Relaxed point defects in CoB (Pnma)

Each is one defect in a periodic cell, named by the atoms that it adds and removes. Nearby atoms may have rearranged, and its site needn't be the most stable one. Unless it was free, the lattice is the bulk crystal's, which may come from another functional.

Pd in place of one Co atom (B48Co47Pd), relaxed in r2SCAN:
96
Lattice="-5.1139 0 7.7629 5.1139 0 7.7629 5.1139 9.1335 0" pbc="T T T"
Co 3.452 6.838 1.453
B 4.883 8.319 1.503
Co 1.652 2.29 2.446
Co 1.649 5.323 2.435
B 5.281 6.834 2.435
B 0.098 0.761 2.524
Co -0.916 2.302 3.407
B 2.722 3.809 3.397
Co 4.205 5.325 3.388
B 2.713 6.841 3.4
Co 4.198 8.353 3.407
Co 0.906 0.761 4.383
B 2.389 2.284 4.369
Co 0.908 3.812 4.379
B 2.39 5.326 4.368
Co 6.022 6.843 4.379
B 2.388 8.366 4.365
B 7.503 8.371 4.369
Co -1.629 0.761 5.319
Co 3.438 0.761 5.321
B -0.153 2.293 5.337
Co 3.464 3.808 5.323
B -0.165 5.334 5.337
B 4.949 5.322 5.337
Co 3.472 6.84 5.327
B 4.961 8.363 5.337
B 0.178 0.761 6.311
Co 1.651 2.287 6.322
B 0.173 3.816 6.307
B 5.285 3.801 6.306
Co 1.649 5.332 6.316
Co 6.763 5.324 6.316
B 5.287 6.839 6.307
B 0.171 6.855 6.306
Co 1.677 8.364 6.291
Co 6.765 8.369 6.322
B -2.288 0.761 7.236
B 2.718 0.761 7.283
Co -0.876 2.297 7.262
Co 4.169 2.308 7.26
B -2.384 3.818 7.266
B 2.716 3.811 7.277
Co -0.904 5.335 7.269
Co 4.21 5.321 7.269
B 2.73 6.838 7.266
B 7.83 6.845 7.277
Co 9.283 8.347 7.26
Co 4.238 8.359 7.262
Pd -4.232 0.761 8.235
B -2.646 2.326 8.24
B 2.387 5.331 8.245
B 7.501 5.325 8.245
B 2.468 8.33 8.24
Co 0.907 0.761 8.261
B 2.379 2.287 8.256
Co 0.909 3.813 8.26
Co 6.024 3.796 8.257
Co 6.023 6.843 8.26
Co 0.91 6.86 8.257
B 7.493 8.369 8.256
Co -1.636 0.761 9.203
Co 3.446 0.761 9.23
B -0.16 2.29 9.22
Co -1.647 3.817 9.211
Co 3.452 3.818 9.216
B -0.163 5.33 9.218
B 4.951 5.326 9.218
Co 3.467 6.838 9.211
B 4.954 8.366 9.22
B 4.883 2.336 9.266
B 0.169 0.761 10.188
Co 1.646 2.288 10.199
B 0.166 3.809 10.19
B 5.281 3.822 10.198
Co 1.649 5.333 10.198
B 5.28 6.846 10.19
Co 1.652 8.366 10.209
Co 6.76 8.368 10.199
B -2.398 0.761 11.15
Co -0.914 2.282 11.145
Co 4.2 8.374 11.145
B 2.721 0.761 11.163
B 2.713 3.815 11.163
Co 4.205 5.33 11.151
B 2.722 6.847 11.16
Co 0.911 0.761 12.119
B 2.388 2.289 12.128
Co 0.902 3.81 12.134
B 2.39 5.33 12.131
Co 6.016 6.845 12.134
B -0.167 2.294 13.09
Co 3.472 3.816 13.089
Co 3.464 6.847 13.086
B 4.947 8.362 13.09
B 0.125 0.761 13.975
Co 1.677 2.292 14.054
